Relaxed structures: Fm-3m Ca(100) on P63/mmc Os(10-10)

3 cells of Ca(100) on 4 of Os(10-10), with [001] along [1-210]; the film is strained by +3.6% and −1.8% in the plane and −1.0% along its normal. The learned potential PET-MAD placed the film on the substrate, for up to three pairs of terminations. DFT then relaxed up to 6 Å on each side of the interface, with the rest of the substrate held and the rest of the film rigid, and the same atoms of each slab alone.

The interface (Ca15Os40), relaxed in r2SCAN+rVV10:
55
Lattice="-5.4569 0 0 -2.7285 -8.6295 0 0 0 38.4" pbc="T T F"
Os -5.453 -5.392 7.49
Os -2.724 -5.392 7.49
Os -5.453 -1.077 7.49
Os -2.724 -1.077 7.49
Os -6.818 -7.551 8.153
Os -4.09 -7.551 8.153
Os -4.09 -3.236 8.153
Os -1.361 -3.236 8.153
Os -6.82 -5.394 9.712
Os -4.091 -5.394 9.712
Os -4.091 -1.08 9.712
Os -1.363 -1.08 9.712
Os -5.456 -7.551 10.498
Os -2.728 -7.551 10.498
Os -5.456 -3.236 10.498
Os -2.728 -3.236 10.498
Os -5.457 -5.394 12.101
Os -2.729 -5.394 12.101
Os -5.457 -1.079 12.101
Os -2.728 -1.079 12.101
Os -6.821 -7.551 12.872
Os -4.093 -7.551 12.872
Os -4.093 -3.236 12.87
Os -1.364 -3.236 12.868
Os -6.827 -5.393 14.492
Os -4.086 -5.393 14.492
Os -4.1 -1.079 14.492
Os -1.359 -1.08 14.492
Os -5.457 -7.551 15.211
Os -2.729 -7.551 15.249
Os -5.457 -3.228 15.232
Os -2.729 -3.244 15.233
Os -5.46 -5.406 16.788
Os -2.728 -1.067 16.789
Os -2.724 -5.398 16.855
Os -5.457 -1.074 16.855
Os -6.786 -7.55 17.533
Os -4.131 -7.551 17.525
Os -4.095 -3.241 17.508
Os -1.365 -3.232 17.514
Ca -5.509 -4.998 19.668
Ca -2.777 -1.484 19.669
Ca -2.771 -7.56 20.083
Ca -2.783 -4.633 22.724
Ca -5.511 -1.853 22.725
Ca -5.51 -7.557 22.829
Ca -2.784 -7.558 25.499
Ca -5.513 -4.681 25.499
Ca -2.784 -1.804 25.499
Ca -5.511 -7.56 28.227
Ca -2.783 -4.683 28.227
Ca -5.511 -1.807 28.227
Ca -2.779 -7.561 30.877
Ca -5.507 -4.684 30.877
Ca -2.779 -1.808 30.877

The strained slab of Fm-3m Ca(100) alone (Ca15), relaxed in r2SCAN+rVV10:
15
Lattice="-5.4569 0 0 -2.7285 -8.6295 0 0 0 24" pbc="T T F"
Ca -2.794 -7.559 6.623
Ca -5.523 -4.682 6.623
Ca -2.794 -1.806 6.623
Ca -5.527 -7.558 9.273
Ca -2.798 -4.682 9.273
Ca -5.527 -1.805 9.273
Ca -2.8 -7.556 11.999
Ca -5.528 -4.679 11.999
Ca -2.8 -1.802 11.999
Ca -5.527 -7.558 14.727
Ca -2.799 -4.681 14.727
Ca -5.527 -1.805 14.727
Ca -2.795 -7.559 17.377
Ca -5.523 -4.682 17.377
Ca -2.795 -1.806 17.377
